Relaxed structures: P6322 Ni3N(10-11) on R-3m MgCN2(11-20)

3 cells of Ni3N(10-11) on 3 of MgCN2(11-20), with [2-1-1-3] along [2-201]; the film is strained by +3.7% and −3.7% in the plane and +0.1% along its normal. The learned potential PET-MAD placed the film on the substrate, for up to three pairs of terminations. DFT then relaxed up to 6 Å on each side of the interface, with the rest of the substrate held and the rest of the film rigid, and the same atoms of each slab alone.

The strained slab of P6322 Ni3N(10-11) alone (24 N and 72 Ni atoms), relaxed in r2SCAN+rVV10:
96
Lattice="2.9876 5.2188 0 -12.2049 5.2188 0 0 0 24" pbc="T T F"
Ni -4.243 2.944 6.634
Ni 1.818 4.684 6.634
Ni -7.315 6.424 6.634
Ni -2.215 4.221 7.124
Ni -11.348 5.961 7.125
Ni -5.287 7.7 7.124
Ni -6.734 4.295 7.553
Ni -0.675 6.034 7.553
Ni -9.806 7.774 7.553
Ni -1.28 1.748 7.88
Ni -4.352 5.227 7.88
Ni -7.424 8.706 7.88
N -5.13 3.593 8.006
N 0.93 5.332 8.006
N -8.202 7.072 8.006
Ni 0.153 3.701 8.309
Ni -8.98 5.441 8.31
Ni -2.92 7.181 8.31
N -1.685 3.387 8.598
N -10.817 5.127 8.598
N -4.757 6.866 8.598
Ni -3.484 2.931 8.94
Ni 2.576 4.671 8.94
Ni -6.556 6.41 8.94
Ni -2.069 5.058 9.396
Ni -11.201 6.798 9.396
Ni -5.141 8.538 9.396
Ni -5.717 4.153 9.832
Ni 0.344 5.892 9.832
Ni -8.789 7.632 9.832
Ni -1.231 2.751 10.317
Ni -10.363 4.491 10.317
Ni -4.303 6.23 10.317
Ni 1.216 3.648 10.779
Ni -7.917 5.388 10.779
Ni -1.857 7.127 10.779
N 0.364 2.055 11.059
N -8.769 3.795 11.059
N -2.709 5.535 11.059
Ni -0.438 0.437 11.285
Ni -3.51 3.916 11.285
Ni -6.582 7.396 11.285
N -5.34 3.532 11.522
N 0.72 5.271 11.522
N -8.412 7.011 11.522
Ni -7.146 3.101 11.771
Ni -1.086 4.841 11.771
Ni -10.219 6.58 11.771
Ni -2.659 1.718 12.231
Ni -5.731 5.197 12.231
Ni -8.804 8.676 12.231
Ni -0.28 2.584 12.718
Ni -9.412 4.323 12.718
Ni -3.352 6.063 12.718
Ni -4.903 2.888 13.222
Ni 1.157 4.628 13.222
Ni -7.975 6.367 13.222
Ni -2.459 3.802 13.656
Ni -11.591 5.542 13.656
Ni -5.531 7.282 13.656
N -3.285 2.2 13.924
N -6.357 5.68 13.924
N -9.43 9.159 13.924
Ni -7.177 4.069 14.14
Ni -1.117 5.808 14.14
Ni -10.25 7.548 14.14
N 0.127 1.94 14.424
N -2.945 5.42 14.424
N -6.018 8.899 14.424
Ni -1.685 1.488 14.664
Ni -4.757 4.967 14.664
Ni -7.83 8.446 14.664
Ni -0.313 3.614 15.084
Ni -9.445 5.354 15.084
Ni -3.385 7.094 15.084
Ni -3.919 2.759 15.593
Ni 2.141 4.499 15.593
Ni -6.991 6.239 15.593
Ni 0.59 1.311 16.101
Ni -2.483 4.79 16.101
Ni -5.555 8.269 16.101
Ni -6.185 3.945 16.548
Ni -0.125 5.685 16.548
Ni -9.257 7.424 16.548
N -0.893 4.056 16.83
N -10.025 5.795 16.83
N -3.965 7.535 16.83
Ni -1.801 2.53 17
Ni -4.874 6.009 17
Ni -7.946 9.488 17
N -3.497 2.044 17.256
Ni 0.79 3.539 17.325
Ni -8.342 5.279 17.325
N -6.569 5.523 17.256
Ni -2.282 7.019 17.325
N -9.642 9.002 17.256

The interface (36 C, 36 Mg, 96 N and 72 Ni atoms), relaxed in r2SCAN+rVV10:
240
Lattice="2.9876 5.2188 0 -12.2049 5.2188 0 0 0 43.2" pbc="T T F"
N -1.491 0.653 6.54
N -5.638 4.565 6.543
N -0.574 4.565 6.543
C -9.666 5.218 6.511
C -4.602 5.218 6.511
C 0.462 5.218 6.511
N -8.632 5.872 6.54
N -3.567 5.872 6.54
N -7.715 9.784 6.543
Mg -6.095 2.61 6.797
Mg -1.031 2.61 6.797
Mg -8.171 7.829 6.797
Mg -12.197 5.219 8.068
Mg -7.133 5.219 8.068
Mg -2.069 5.219 8.068
N -4.67 2.094 8.225
N 0.394 2.094 8.225
C -3.567 2.608 8.217
N -2.465 3.123 8.219
N -6.747 7.313 8.225
C -10.708 7.827 8.217
C -5.644 7.827 8.217
N -9.606 8.342 8.219
N -4.542 8.342 8.219
N -10.803 4.75 9.807
N -5.739 4.75 9.807
N -0.675 4.75 9.807
C -9.674 5.218 9.809
C -4.61 5.218 9.809
C 0.454 5.218 9.809
N -8.545 5.687 9.808
N -3.481 5.687 9.808
N 1.583 5.687 9.808
Mg -6.098 2.611 9.858
Mg -1.034 2.611 9.858
Mg -8.175 7.83 9.858
Mg 0 0 11.441
N -4.709 2.156 11.441
N 0.355 2.156 11.441
C -3.57 2.609 11.441
C 1.494 2.609 11.441
N -2.432 3.063 11.441
Mg -7.141 5.219 11.441
Mg -2.077 5.219 11.441
N -6.786 7.375 11.441
C -5.647 7.828 11.441
N -9.572 8.281 11.441
N -4.508 8.281 11.441
Mg -6.103 2.609 13.062
Mg -1.038 2.609 13.062
N -10.812 4.766 13.062
N -5.747 4.766 13.062
N -0.683 4.766 13.062
C -9.673 5.219 13.062
C -4.609 5.219 13.062
C 0.456 5.219 13.062
N -8.534 5.672 13.062
N -3.47 5.672 13.062
N 1.594 5.672 13.062
Mg -8.179 7.828 13.062
Mg 0 0 14.684
N -4.709 2.156 14.684
N 0.355 2.156 14.684
C -3.57 2.609 14.684
C 1.494 2.609 14.684
N -2.432 3.063 14.684
Mg -7.141 5.219 14.684
Mg -2.077 5.219 14.684
N -6.786 7.375 14.684
C -5.647 7.828 14.684
N -9.572 8.281 14.684
N -4.508 8.281 14.684
Mg -6.103 2.609 16.305
Mg -1.038 2.609 16.305
N -10.812 4.766 16.305
N -5.747 4.766 16.305
N -0.683 4.766 16.305
C -9.673 5.219 16.305
C -4.609 5.219 16.305
C 0.456 5.219 16.305
N -8.534 5.672 16.305
N -3.47 5.672 16.305
N 1.594 5.672 16.305
Mg -8.179 7.828 16.305
Mg 0 0 17.927
N -4.709 2.156 17.927
N 0.355 2.156 17.927
C -3.57 2.609 17.927
C 1.494 2.609 17.927
N -2.432 3.063 17.927
Mg -7.141 5.219 17.927
Mg -2.077 5.219 17.927
N -6.786 7.375 17.927
C -5.647 7.828 17.927
N -9.572 8.281 17.927
N -4.508 8.281 17.927
Mg -6.087 2.619 19.546
N -10.804 4.781 19.535
N -5.732 4.777 19.523
N -0.659 4.763 19.528
C -4.595 5.223 19.547
Mg -1.024 2.619 19.576
C -9.666 5.231 19.551
C 0.472 5.223 19.563
N -8.531 5.683 19.567
N -3.456 5.671 19.57
N 1.606 5.685 19.597
Mg -8.163 7.842 19.552
N -4.645 2.182 21.096
N -6.733 7.393 21.106
C -5.601 7.854 21.146
N 0.402 2.176 21.207
C -3.513 2.637 21.171
N -2.379 3.092 21.249
Mg -12.155 5.247 21.181
Mg -7.091 5.25 21.165
Mg -2.028 5.248 21.162
C -10.668 7.851 21.217
N -9.536 8.311 21.23
N -4.469 8.317 21.186
N -10.726 4.74 22.743
N -5.625 4.824 22.748
N -0.544 4.823 22.727
Mg -5.971 2.708 22.783
C -9.605 5.22 22.788
C -4.504 5.302 22.798
C 0.571 5.298 22.821
N -8.483 5.703 22.833
N -3.379 5.785 22.838
Mg -8.081 7.836 22.806
N -1.29 0.552 22.917
Mg -0.904 2.684 22.888
N -4.327 2.283 24.134
N -6.591 7.269 24.171
C -3.279 2.838 24.341
N -7.397 3.165 24.327
Mg -1.91 5.525 24.319
C -5.524 7.818 24.28
Mg -9.126 10.389 24.347
Mg -7.056 5.249 24.39
N 0.777 1.868 24.497
N -2.17 3.385 24.481
N -9.341 8.402 24.568
C -10.35 7.669 24.662
Ni -1.437 3.869 26.172
Ni -10.557 6.266 26.158
Ni -4.231 7.785 26.16
Ni -8.636 7.812 26.324
Ni 0.106 5.852 26.723
Ni -5.809 4.321 26.782
Ni -3.409 5.213 27.006
Ni -0.503 1.672 27.093
Ni -6.464 8.744 27.077
N -4.23 3.625 27.245
N 1.74 5.267 27.185
N -7.279 7.143 27.245
Ni -8.011 5.496 27.331
Ni -1.977 7.194 27.424
Ni 1.034 3.634 27.475
N -9.907 5.235 27.509
N -3.842 6.884 27.647
N -0.812 3.348 27.749
Ni -8.759 9.896 27.716
Ni -5.674 6.443 27.866
Ni -2.698 2.852 27.98
Ni -7.273 3.313 28.478
Ni -1.283 4.995 28.471
Ni -10.307 6.771 28.494
Ni 1.201 5.862 28.926
Ni -7.951 7.69 28.883
Ni -4.813 4.202 28.953
Ni -9.479 4.546 29.367
Ni -3.436 6.267 29.407
Ni -0.363 2.734 29.456
Ni -7.035 5.414 29.824
Ni -10.102 8.858 29.832
Ni -3.998 1.899 29.879
N -7.91 3.829 30.118
N -1.85 5.521 30.142
N -10.948 7.258 30.144
Ni -11.744 5.628 30.327
Ni -5.702 7.411 30.333
Ni -2.63 3.894 30.369
N -4.467 3.532 30.625
N 1.614 5.254 30.606
N -7.524 7.026 30.585
Ni -6.286 3.122 30.858
Ni -0.216 4.838 30.856
Ni -9.328 6.586 30.864
Ni -1.778 1.696 31.317
Ni -4.851 5.206 31.314
Ni -7.909 8.678 31.311
Ni 0.605 2.582 31.804
Ni -8.527 4.322 31.804
Ni -2.467 6.062 31.804
Ni -4.025 2.895 32.291
Ni 2.035 4.634 32.291
Ni -7.098 6.374 32.291
Ni -1.597 3.804 32.741
Ni -10.729 5.543 32.741
Ni -4.669 7.283 32.741
N -2.401 2.186 33.005
N -5.473 5.665 33.005
N -8.546 9.144 33.005
Ni -6.304 4.062 33.234
Ni -0.244 5.802 33.234
Ni -9.377 7.542 33.234
N 0.986 1.956 33.495
N -8.147 3.696 33.495
N -2.087 5.435 33.495
Ni -0.815 1.485 33.785
Ni -3.887 4.964 33.785
Ni -6.96 8.443 33.785
Ni 0.571 3.637 34.173
Ni -8.561 5.377 34.173
Ni -2.501 7.117 34.173
Ni -3.059 2.709 34.637
Ni -6.132 6.189 34.637
Ni -9.204 9.668 34.637
Ni -1.568 4.818 35.159
Ni -10.7 6.558 35.159
Ni -4.64 8.297 35.159
Ni -5.355 3.997 35.827
Ni 0.705 5.737 35.827
Ni -8.427 7.477 35.827
N -0.022 4.071 35.899
N -9.154 5.811 35.899
N -3.094 7.55 35.899
Ni -0.948 2.57 36.202
Ni -10.081 4.31 36.202
Ni -4.02 6.05 36.202
N -2.717 2.165 36.472
Ni 1.573 3.432 36.474
Ni -7.56 5.172 36.474
N -5.789 5.645 36.472
Ni -1.5 6.911 36.474
N -8.862 9.124 36.472
Ni -0.027 0.409 36.71
Ni -3.099 3.888 36.71
Ni -6.172 7.367 36.71

The strained slab of P6322 Ni3N(10-11) alone (24 N and 72 Ni atoms), relaxed in r2SCAN+rVV10:
96
Lattice="2.9876 5.2188 0 -12.2049 5.2188 0 0 0 24" pbc="T T F"
Ni -1.332 4.387 6.754
Ni -10.466 6.128 6.754
Ni -4.406 7.87 6.755
Ni -5.819 4.292 7.258
Ni 0.24 6.031 7.258
Ni -8.892 7.771 7.258
Ni -0.4 1.734 7.565
Ni -3.471 5.214 7.566
Ni -6.545 8.693 7.565
N -4.252 3.613 7.748
N 1.807 5.352 7.747
N -7.325 7.091 7.748
Ni 1.091 3.696 7.886
Ni -8.041 5.436 7.886
Ni -1.982 7.176 7.887
N -0.796 3.417 8.131
N -9.928 5.157 8.131
N -3.868 6.897 8.13
Ni -2.633 2.949 8.379
Ni -5.705 6.429 8.378
Ni -8.778 9.908 8.379
Ni -7.253 3.316 9.028
Ni -1.194 5.056 9.028
Ni -10.326 6.795 9.028
Ni -4.836 4.189 9.463
Ni 1.224 5.928 9.463
Ni -7.909 7.668 9.463
Ni -0.357 2.798 9.921
Ni -9.49 4.537 9.921
Ni -3.43 6.277 9.921
Ni -3.964 1.932 10.364
Ni 2.096 3.672 10.364
Ni -7.036 5.411 10.364
N -7.9 3.823 10.666
N -1.84 5.563 10.666
N -10.972 7.302 10.666
Ni -2.619 3.927 10.87
Ni -11.752 5.667 10.87
Ni -5.692 7.407 10.869
N -4.449 3.546 11.14
N 1.612 5.286 11.14
N -7.521 7.025 11.14
Ni -6.269 3.128 11.397
Ni -0.209 4.868 11.397
Ni -9.341 6.608 11.397
Ni -1.769 1.734 11.845
Ni -4.841 5.213 11.845
Ni -7.913 8.692 11.845
Ni 0.607 2.602 12.335
Ni -8.525 4.341 12.335
Ni -2.465 6.081 12.335
Ni -4.023 2.914 12.822
Ni 2.037 4.654 12.822
Ni -7.095 6.393 12.822
Ni -1.595 3.823 13.272
Ni -10.727 5.563 13.272
Ni -4.667 7.302 13.272
N -2.398 2.205 13.536
N -5.471 5.684 13.536
N -8.543 9.164 13.536
Ni -6.302 4.082 13.765
Ni -0.242 5.821 13.765
Ni -9.374 7.561 13.765
N 0.988 1.976 14.026
N -8.145 3.715 14.026
N -2.085 5.455 14.026
Ni -0.812 1.504 14.316
Ni -3.885 4.983 14.316
Ni -6.957 8.462 14.316
Ni 0.574 3.657 14.705
Ni -8.559 5.396 14.705
Ni -2.499 7.136 14.705
Ni -3.057 2.729 15.168
Ni -6.129 6.208 15.168
Ni -9.202 9.687 15.168
Ni -1.565 4.838 15.69
Ni -10.698 6.577 15.69
Ni -4.638 8.317 15.69
Ni -5.353 4.017 16.358
N -0.019 4.09 16.43
N -9.152 5.83 16.43
Ni 0.708 5.756 16.358
Ni -8.425 7.496 16.358
N -3.092 7.57 16.43
Ni -0.946 2.59 16.733
Ni -10.078 4.329 16.733
Ni -4.018 6.069 16.733
N -2.715 2.185 17.003
Ni 1.575 3.451 17.006
Ni -7.557 5.191 17.006
N -5.787 5.664 17.003
Ni -1.497 6.931 17.006
N -8.86 9.143 17.003
Ni -0.024 0.428 17.241
Ni -3.097 3.908 17.241
Ni -6.169 7.387 17.241

The interface (36 C, 36 Mg, 96 N and 72 Ni atoms), relaxed in r2SCAN+rVV10:
240
Lattice="2.9876 5.2188 0 -12.2049 5.2188 0 0 0 44.8" pbc="T T F"
N -1.491 0.653 7.289
N -5.638 4.565 7.292
N -0.574 4.565 7.292
C -9.666 5.218 7.261
C -4.602 5.218 7.261
C 0.462 5.218 7.261
N -8.632 5.872 7.289
N -3.567 5.872 7.289
N -7.715 9.784 7.292
Mg -6.095 2.61 7.547
Mg -1.031 2.61 7.547
Mg -8.171 7.829 7.547
Mg -12.197 5.219 8.818
Mg -7.133 5.219 8.818
Mg -2.069 5.219 8.818
N -4.67 2.094 8.975
N 0.394 2.094 8.975
C -3.567 2.608 8.967
N -2.465 3.123 8.969
N -6.747 7.313 8.975
C -10.708 7.827 8.967
C -5.644 7.827 8.967
N -9.606 8.342 8.969
N -4.542 8.342 8.969
Mg -6.098 2.611 10.607
Mg -1.034 2.611 10.607
N -10.803 4.75 10.556
N -5.739 4.75 10.556
N -0.675 4.75 10.556
C -9.674 5.218 10.559
C -4.61 5.218 10.559
C 0.454 5.218 10.559
N -8.545 5.687 10.557
N -3.481 5.687 10.557
N 1.583 5.687 10.557
Mg -8.175 7.83 10.607
Mg 0 0 12.191
N -4.709 2.156 12.191
N 0.355 2.156 12.191
C -3.57 2.609 12.191
C 1.494 2.609 12.191
N -2.432 3.063 12.191
Mg -7.141 5.219 12.191
Mg -2.077 5.219 12.191
N -6.786 7.375 12.191
C -5.647 7.828 12.191
N -9.572 8.281 12.191
N -4.508 8.281 12.191
Mg -6.103 2.609 13.812
Mg -1.038 2.609 13.812
N -10.812 4.766 13.812
N -5.747 4.766 13.812
N -0.683 4.766 13.812
C -9.673 5.219 13.812
C -4.609 5.219 13.812
C 0.456 5.219 13.812
N -8.534 5.672 13.812
N -3.47 5.672 13.812
N 1.594 5.672 13.812
Mg -8.179 7.828 13.812
Mg 0 0 15.433
N -4.709 2.156 15.433
N 0.355 2.156 15.433
C -3.57 2.609 15.433
C 1.494 2.609 15.433
N -2.432 3.063 15.433
Mg -7.141 5.219 15.433
Mg -2.077 5.219 15.433
N -6.786 7.375 15.433
C -5.647 7.828 15.433
N -9.572 8.281 15.433
N -4.508 8.281 15.433
Mg -6.103 2.609 17.055
Mg -1.038 2.609 17.055
N -10.812 4.766 17.055
N -5.747 4.766 17.055
N -0.683 4.766 17.055
C -9.673 5.219 17.055
C -4.609 5.219 17.055
C 0.456 5.219 17.055
N -8.534 5.672 17.055
N -3.47 5.672 17.055
N 1.594 5.672 17.055
Mg -8.179 7.828 17.055
Mg 0 0 18.676
N -4.709 2.156 18.676
N 0.355 2.156 18.676
C -3.57 2.609 18.676
C 1.494 2.609 18.676
N -2.432 3.063 18.676
Mg -7.141 5.219 18.676
Mg -2.077 5.219 18.676
N -6.786 7.375 18.676
C -5.647 7.828 18.676
N -9.572 8.281 18.676
N -4.508 8.281 18.676
Mg -1.045 2.61 20.311
N -10.804 4.774 20.31
N -5.751 4.759 20.32
N -0.686 4.763 20.302
C -9.664 5.22 20.302
C -4.617 5.214 20.312
C 0.448 5.222 20.307
N -8.524 5.663 20.294
N -3.482 5.671 20.3
N 1.582 5.681 20.313
Mg -8.166 7.823 20.298
Mg -3.129 7.826 20.301
N -9.591 8.264 21.824
N -4.736 2.16 21.912
C -3.605 2.624 21.926
C 1.482 2.603 21.9
N -2.472 3.09 21.936
Mg -7.152 5.189 21.941
Mg -2.108 5.236 21.922
Mg 2.981 5.206 21.931
N -4.52 8.265 21.923
N 0.342 2.155 21.985
N -6.783 7.33 21.971
C -5.651 7.798 21.952
Mg -1.063 2.687 23.519
N -0.653 4.821 23.481
C -9.753 5.079 23.54
C 0.467 5.303 23.522
N -8.625 5.559 23.515
Mg -8.256 7.699 23.549
Mg -6.103 2.628 23.59
N -3.496 5.693 23.64
N 1.593 5.78 23.57
N -7.888 9.822 23.564
N -5.768 4.766 23.664
C -4.632 5.228 23.665
N -9.944 8.222 24.72
N -4.408 2.32 24.974
N -4.758 8.146 25.026
C -3.293 2.793 25.139
Mg 2.769 4.914 25.127
Mg -1.961 5.483 25.133
N -2.157 3.272 25.241
Mg -7.36 5.013 25.174
C -10.693 7.421 25.219
C -5.856 7.61 25.242
N -6.991 7.116 25.282
N 0.679 1.399 25.672
Ni -1.263 3.863 26.931
Ni -10.198 5.85 26.878
Ni -4.226 7.577 26.867
Ni -4.878 3.262 27.157
Ni -7.843 6.841 27.16
Ni 1.076 4.97 27.319
N -8.597 5.151 27.273
N -2.663 6.842 27.415
Ni -0.345 1.647 27.451
N 0.397 3.352 27.506
Ni -3.415 5.223 27.643
Ni -6.481 8.82 27.744
N -2.179 1.416 27.879
N -5.221 4.882 27.864
N -8.296 8.409 27.925
Ni -7.023 4.49 28.024
Ni -1.038 6.161 28.011
Ni -10.104 7.987 28.105
Ni -2.679 2.98 28.63
Ni -5.619 6.505 28.607
Ni -8.715 10.026 28.583
Ni -0.246 3.896 29.138
Ni -9.184 5.682 29.078
Ni -3.237 7.391 29.095
Ni -1.695 0.8 29.577
Ni -4.815 4.233 29.571
Ni -7.862 7.726 29.582
Ni 0.744 1.656 30
Ni -2.361 5.106 30.026
Ni -5.394 8.606 30.021
N -0.103 0.062 30.293
N -3.22 3.518 30.314
N -6.248 7.017 30.297
Ni -4 1.882 30.521
Ni 2.061 3.672 30.531
Ni -7.041 5.389 30.52
N 0.24 3.26 30.796
N -8.874 5.015 30.769
N -2.833 6.736 30.78
Ni -1.59 2.841 31.036
Ni -10.694 4.591 31.004
Ni -4.646 6.312 31.024
Ni -6.214 3.185 31.485
Ni -0.146 4.933 31.487
Ni -9.287 6.674 31.475
Ni -0.754 0.584 31.969
Ni -3.826 4.063 31.969
Ni -6.899 7.543 31.969
Ni 0.676 2.624 32.47
Ni -8.457 4.364 32.47
Ni -2.397 6.104 32.47
Ni -2.947 1.797 32.901
Ni -6.02 5.276 32.901
Ni -9.092 8.755 32.901
N -6.837 3.666 33.172
N -0.777 5.405 33.172
N -9.91 7.145 33.172
Ni -1.589 3.79 33.409
Ni -10.722 5.53 33.409
Ni -4.662 7.27 33.409
N -3.434 3.434 33.652
N 2.627 5.174 33.652
N -6.506 6.913 33.652
Ni -5.242 2.967 33.927
Ni 0.818 4.706 33.927
Ni -8.314 6.446 33.927
Ni -0.781 1.62 34.365
Ni -3.853 5.099 34.365
Ni -6.925 8.578 34.365
Ni -7.482 4.165 34.834
Ni -1.422 5.905 34.834
Ni -10.555 7.644 34.834
Ni -2.979 2.804 35.294
Ni -6.051 6.283 35.294
Ni -9.124 9.763 35.294
Ni -0.517 3.688 35.899
Ni -9.65 5.428 35.899
Ni -3.59 7.167 35.899
N -1.345 2.055 36.141
N -4.417 5.534 36.141
N -7.489 9.013 36.141
Ni -5.27 3.935 36.381
Ni 0.79 5.675 36.381
Ni -8.343 7.414 36.381
N -7.081 3.575 36.6
N -1.021 5.314 36.6
N -10.153 7.054 36.6
Ni 0.27 1.396 36.739
Ni -2.802 4.876 36.739
Ni -5.875 8.355 36.739
Ni 1.721 3.532 37.02
Ni -7.412 5.271 37.02
Ni -1.352 7.011 37.02
Ni -2.204 2.7 37.558
Ni -5.277 6.18 37.558
Ni -8.349 9.659 37.558

The strained slab of P6322 Ni3N(10-11) alone (24 N and 72 Ni atoms), relaxed in r2SCAN+rVV10:
96
Lattice="2.9876 5.2188 0 -12.2049 5.2188 0 0 0 24" pbc="T T F"
Ni -1.201 4.05 6.718
Ni -10.333 5.789 6.718
Ni -4.273 7.529 6.718
Ni -4.889 3.265 7.004
Ni 1.171 5.004 7.004
Ni -7.961 6.744 7.004
N 0.425 3.383 7.067
N -8.708 5.123 7.066
N -2.648 6.862 7.067
Ni -0.339 1.784 7.385
Ni -3.411 5.263 7.385
Ni -6.483 8.743 7.385
N -2.165 1.432 7.57
N -5.237 4.912 7.57
N -8.31 8.391 7.57
Ni -7.071 4.487 7.684
Ni -1.011 6.227 7.684
Ni -10.143 7.966 7.684
Ni -2.623 3.021 8.314
Ni -5.696 6.5 8.314
Ni -8.768 9.979 8.314
Ni -0.148 3.934 8.848
Ni -9.281 5.674 8.848
Ni -3.221 7.413 8.848
Ni -1.733 0.794 9.303
Ni -4.805 4.274 9.303
Ni -7.878 7.753 9.303
Ni 0.754 1.646 9.714
Ni -2.318 5.125 9.714
Ni -5.391 8.604 9.714
N -0.129 0.072 10.014
N -3.202 3.552 10.014
N -6.274 7.031 10.014
Ni -3.971 1.907 10.223
Ni 2.089 3.647 10.223
Ni -7.044 5.387 10.223
N 0.259 3.259 10.495
N -8.873 4.999 10.495
N -2.813 6.739 10.495
Ni -1.573 2.857 10.73
Ni -10.706 4.596 10.73
Ni -4.646 6.336 10.73
Ni -6.201 3.189 11.206
Ni -0.141 4.928 11.206
Ni -9.274 6.668 11.206
Ni -0.748 0.588 11.684
Ni -3.82 4.067 11.684
Ni -6.893 7.547 11.684
Ni 0.682 2.628 12.184
Ni -8.451 4.368 12.184
Ni -2.391 6.107 12.184
Ni -2.942 1.801 12.616
Ni -6.014 5.28 12.616
Ni -9.086 8.759 12.616
N -6.831 3.669 12.887
N -0.771 5.409 12.887
N -9.904 7.149 12.887
Ni -1.584 3.794 13.124
Ni -10.716 5.534 13.124
Ni -4.656 7.274 13.124
N -3.428 3.438 13.367
N 2.632 5.178 13.367
N -6.5 6.917 13.367
Ni -5.236 2.97 13.642
Ni 0.824 4.71 13.642
Ni -8.308 6.45 13.642
Ni -0.775 1.624 14.079
Ni -3.847 5.103 14.079
Ni -6.92 8.582 14.079
Ni -7.477 4.169 14.549
Ni -1.417 5.909 14.549
Ni -10.549 7.648 14.549
Ni -2.973 2.808 15.009
Ni -6.046 6.287 15.009
Ni -9.118 9.767 15.009
Ni -0.511 3.692 15.614
Ni -9.644 5.431 15.614
Ni -3.584 7.171 15.614
N -1.339 2.059 15.855
N -4.411 5.538 15.855
N -7.484 9.017 15.855
Ni -5.265 3.939 16.096
Ni 0.795 5.678 16.096
Ni -8.337 7.418 16.096
N -7.075 3.579 16.315
N -1.015 5.318 16.315
N -10.148 7.058 16.315
Ni 0.276 1.4 16.453
Ni -2.797 4.88 16.453
Ni -5.869 8.359 16.453
Ni 1.727 3.536 16.735
Ni -7.406 5.275 16.735
Ni -1.346 7.015 16.735
Ni -2.198 2.704 17.273
Ni -5.271 6.184 17.273
Ni -8.343 9.663 17.273
